Tetragonal Zr7Au from first principles

This crystal was modelled from Nb7Au (P4/mmm; itself a constructed crystal) by replacing Nb by Zr.

Method
Our DFT code relaxed the cell in r2SCAN, with our DFT code's soft PAW datasets, plane waves to 500 eV, Gaussian smearing of 0.1 eV. That geometry also served for the hybrid HSE06 (our DFT code). A copy was also relaxed with PBEsol (our DFT code) and the machine-learned potential PET-OMAD-S.

Computing times, on virtual CPUs of a shared AMD EPYC server
Method | k-points | One run
r2SCAN (our DFT code) | 6×6×11 | 71 s on 1 CPU
r2SCAN (VASP) | 6×6×11 | not given
PBEsol (our DFT code) | 6×6×11 | 44 s on 1 CPU
LAK (VASP) | 6×6×11 | not given
mBEEF (VASP) | 6×6×11 | not given
HSE06 (our DFT code) | 5×5×9 | 40 s on 6 CPUs
HSE12s (our DFT code) | 5×5×9 | 49 s on 6 CPUs
PET-OMAD-S | n/a | under 1 s on 1 CPU
One run is the wall time to compute the 8-atom cell from scratch, at fixed geometry with those k-points, plus any analysis of its bands, orbitals and charges, which differs between methods.

HSE06 tends to make a metal's bands too wide and its moments too large, so a GGA is often nearer to measurement. The density of states is a broadened average over interpolated bands, and can be 20% or more from the value at the Fermi level itself.

Structure
Tetragonal, P4/mmm (No. 123), with a = 6.907 Å, c = 3.673 Å
Zr 1a (0, 0, 0), 2f (0, 1/2, 0), 4k (0.260, 0.260, 1/2)
Au 1c (1/2, 1/2, 0)

Stability
At 0 K, PBEsol finds an imaginary vibration in a supercell of 128 atoms, which may only come from too few k-points.

Properties
Property | r2SCAN | HSE06 | PBEsol | PET-OMAD-S
Formation energy (eV/atom) | −0.103 | n/a | −0.140 | −0.141
Volume per atom (Å³) | 21.90 | n/a | 21.02 | 21.09
Bulk modulus (GPa) | n/a | n/a | 107 | 95
Density of states at E_F (states/eV per atom) | 1.22 | 1.01 | 1.19 | n/a
Shear modulus (GPa) | n/a | n/a | 36 | 24
Debye temperature from elasticity (K) | n/a | n/a | 252 | 208
Highest phonon at Γ (cm⁻¹) | n/a | n/a | 189 | 185

It has no band gap in r2SCAN, and the states at the Fermi level are mainly Zr d. It has none in HSE06 or HSE12s either.